Relaxed structures from a DFT study of the Σ3 (112)[1-10] symmetric tilt grain boundary in fcc Au

They can include metastable forms and reference structures, such as a clean host or a free molecule. Learned potentials proposed many of the starting structures, and made any amorphous part.

One form of the boundary (Au30), relaxed in r2SCAN:
{"group": "Pbam", "cell": {"a": 7.144, "b": 25.723, "c": 2.916}, "sites": [["Au", "2d", 0, 0.5, 0.5], ["Au", "4g", 0.0015, 0.4035, 0], ["Au", "4g", 0.1563, 0.832, 0], ["Au", "4g", 0.1654, 0.0322, 0], ["Au", "4g", 0.1879, 0.2281, 0], ["Au", "4h", 0.0095, 0.3073, 0.5], ["Au", "4h", 0.1651, 0.9332, 0.5], ["Au", "4h", 0.1665, 0.1307, 0.5]]}

One form of the boundary (Au34), relaxed in r2SCAN:
{"group": "Pbam", "cell": {"a": 7.144, "b": 29.086, "c": 2.916}, "sites": [["Au", "2b", 0, 0, 0.5], ["Au", "4g", 0.0016, 0.0878, 0], ["Au", "4g", 0.1663, 0.6446, 0], ["Au", "4g", 0.1677, 0.4715, 0], ["Au", "4g", 0.1771, 0.3007, 0], ["Au", "4h", 0.0112, 0.1774, 0.5], ["Au", "4h", 0.1443, 0.7307, 0.5], ["Au", "4h", 0.1676, 0.5578, 0.5], ["Au", "4h", 0.1688, 0.3858, 0.5]]}

The cleaved cell (Au34), relaxed in r2SCAN:
34
Lattice="2.9164 0 0 0 7.1438 0 0 0 42.0859" pbc="T T F"
Au 1.456 0.925 7.26
Au 2.914 3.251 7.805
Au 1.456 5.511 8.532
Au 2.914 0.602 9.654
Au 1.456 3.028 10.375
Au 2.914 5.347 11.227
Au 1.456 0.591 12.108
Au 2.914 2.975 12.913
Au 1.456 5.337 13.779
Au 2.914 0.569 14.601
Au 1.456 2.959 15.445
Au 2.914 5.313 16.34
Au 1.456 0.542 17.093
Au 2.914 2.92 17.972
Au 1.456 5.222 18.937
Au 2.914 0.462 19.576
Au 1.456 2.753 20.476
Au 1.456 6.325 21.609
Au 2.914 4.034 22.509
Au 1.456 1.65 23.149
Au 2.914 6.492 24.114
Au 1.456 4.114 24.993
Au 2.914 1.741 25.746
Au 1.456 6.531 26.641
Au 2.914 4.141 27.485
Au 1.456 1.765 28.307
Au 2.914 6.547 29.173
Au 1.456 4.163 29.978
Au 2.914 1.775 30.859
Au 1.456 6.6 31.711
Au 2.914 4.174 32.432
Au 1.456 1.939 33.554
Au 2.914 6.823 34.281
Au 1.456 4.497 34.826
